Relaxed surfaces of MoSSe (R3m)

Miller indices refer to the conventional cell with roughly a = 3.2 Å, c = 19.0 Å. A slab's termination, or an adsorbate's site, needn't be the most stable one. Unless it was free, the lattice is the bulk crystal's, which may come from another functional.

A (0001) slab (2 Mo, 2 S and 2 Se atoms), relaxed in r2SCAN+rVV10 with the first 2 atoms held:
6
Lattice="3.2405 0 0 -1.6202 2.8063 0 0 0 24.1297" pbc="T T F"
Se 0 0 10.502
S 0 1.871 13.628
S 0 0 7.291
Mo 0 1.871 8.812
Mo 1.62 0.935 15.15
Se 0 1.871 16.839

A (11-20) slab (10 Mo, 10 S and 10 Se atoms), relaxed in r2SCAN+rVV10:
30
Lattice="5.6127 0 0 1.8709 6.3379 0 0 0 29.1622" pbc="T T F"
Se 3.75 1.539 7.066
S 5.656 4.699 7.323
Mo 7.339 6.178 7.552
Se 0.953 1.698 8.829
Mo 4.611 6.292 8.825
S 2.848 4.726 9.023
Se 3.739 1.669 10.429
Mo 0.048 0.019 10.528
S 5.617 4.882 10.548
Se 0.941 1.762 12.12
Mo 2.812 0.068 12.157
S 2.823 4.886 12.195
Mo 5.621 0.092 13.774
Se 3.747 1.783 13.754
S 5.626 4.906 13.777
Mo 2.815 0.092 15.388
Se 0.941 1.783 15.409
S 2.82 4.906 15.385
Mo 5.619 0.068 17.005
Se 3.747 1.762 17.042
S 5.629 4.886 16.967
Mo 2.854 0.019 18.634
S 2.811 4.882 18.614
Se 0.933 1.669 18.733
S 5.654 4.726 20.139
Se 3.759 1.698 20.333
Mo 7.418 6.292 20.338
Mo 4.532 6.178 21.61
S 2.849 4.699 21.839
Se 0.944 1.539 22.096

A (0 1 -1 11) slab (10 Mo, 10 S and 10 Se atoms), relaxed in r2SCAN+rVV10 with the first 12 atoms held:
30
Lattice="3.2405 0 0 1.6202 12.0852 0 0 0 29.0886" pbc="T T F"
S 3.24 7.443 11.705
Mo 3.24 9.833 12.018
Se 1.62 11.517 12.968
S 1.62 5.053 13.177
Mo 1.62 7.443 13.489
Se 3.24 9.127 14.44
S 3.24 2.664 14.649
Mo 3.24 5.054 14.961
Se 1.62 6.738 15.912
S 1.62 0.275 16.12
Mo 1.62 2.664 16.433
Se 3.24 4.348 17.383
Se 1.62 6.41 7.149
S 3.24 2.386 7.206
Mo 3.24 4.654 7.612
S 1.62 0.088 8.763
Mo 1.62 2.475 9.027
Se 3.24 4.284 9.952
S 1.62 9.819 10.235
Mo 3.24 0.125 10.544
Se 1.62 1.826 11.47
S 1.62 9.991 17.524
Mo 3.24 0.269 17.908
S 3.24 7.525 18.777
Se 1.62 1.951 18.864
Mo 3.24 9.93 19.3
Se 1.62 11.566 20.322
Mo 1.62 7.441 20.526
S 1.62 5.483 21.312
Se 3.24 8.948 21.721

A (1 0 -1 10) slab (10 Mo, 10 S and 10 Se atoms), relaxed in r2SCAN+rVV10 with the first 12 atoms held:
30
Lattice="3.2405 0 0 0 11.2993 0 0 0 29.8318" pbc="T T F"
Se 1.62 0.174 12.012
Mo 1.62 8.975 12.364
S 0 7.348 13.097
Se 0 2.497 13.586
Mo 0 -0.001 13.938
S 1.62 9.672 14.671
Se 1.62 4.821 15.16
Mo 1.62 2.322 15.512
S 0 0.696 16.245
Se 0 7.144 16.735
Mo 0 4.646 17.086
S 1.62 3.019 17.819
Se 0 4.263 7.292
S 1.62 0.289 8.002
Mo 0 1.944 8.065
Se 1.62 6.768 8.843
Mo 1.62 4.288 9.278
S 0 2.685 10.186
Se 0 9.147 10.434
Mo 0 6.651 10.784
S 1.62 5.057 11.564
Se 1.62 9.471 18.35
Mo 1.62 6.959 18.659
S 0 5.328 19.392
Se 0 0.541 20.061
Mo 0 9.247 20.267
S 1.62 7.609 20.967
Mo 1.62 0.124 21.923
S 0 9.84 22.654
Se 1.62 1.95 23.326
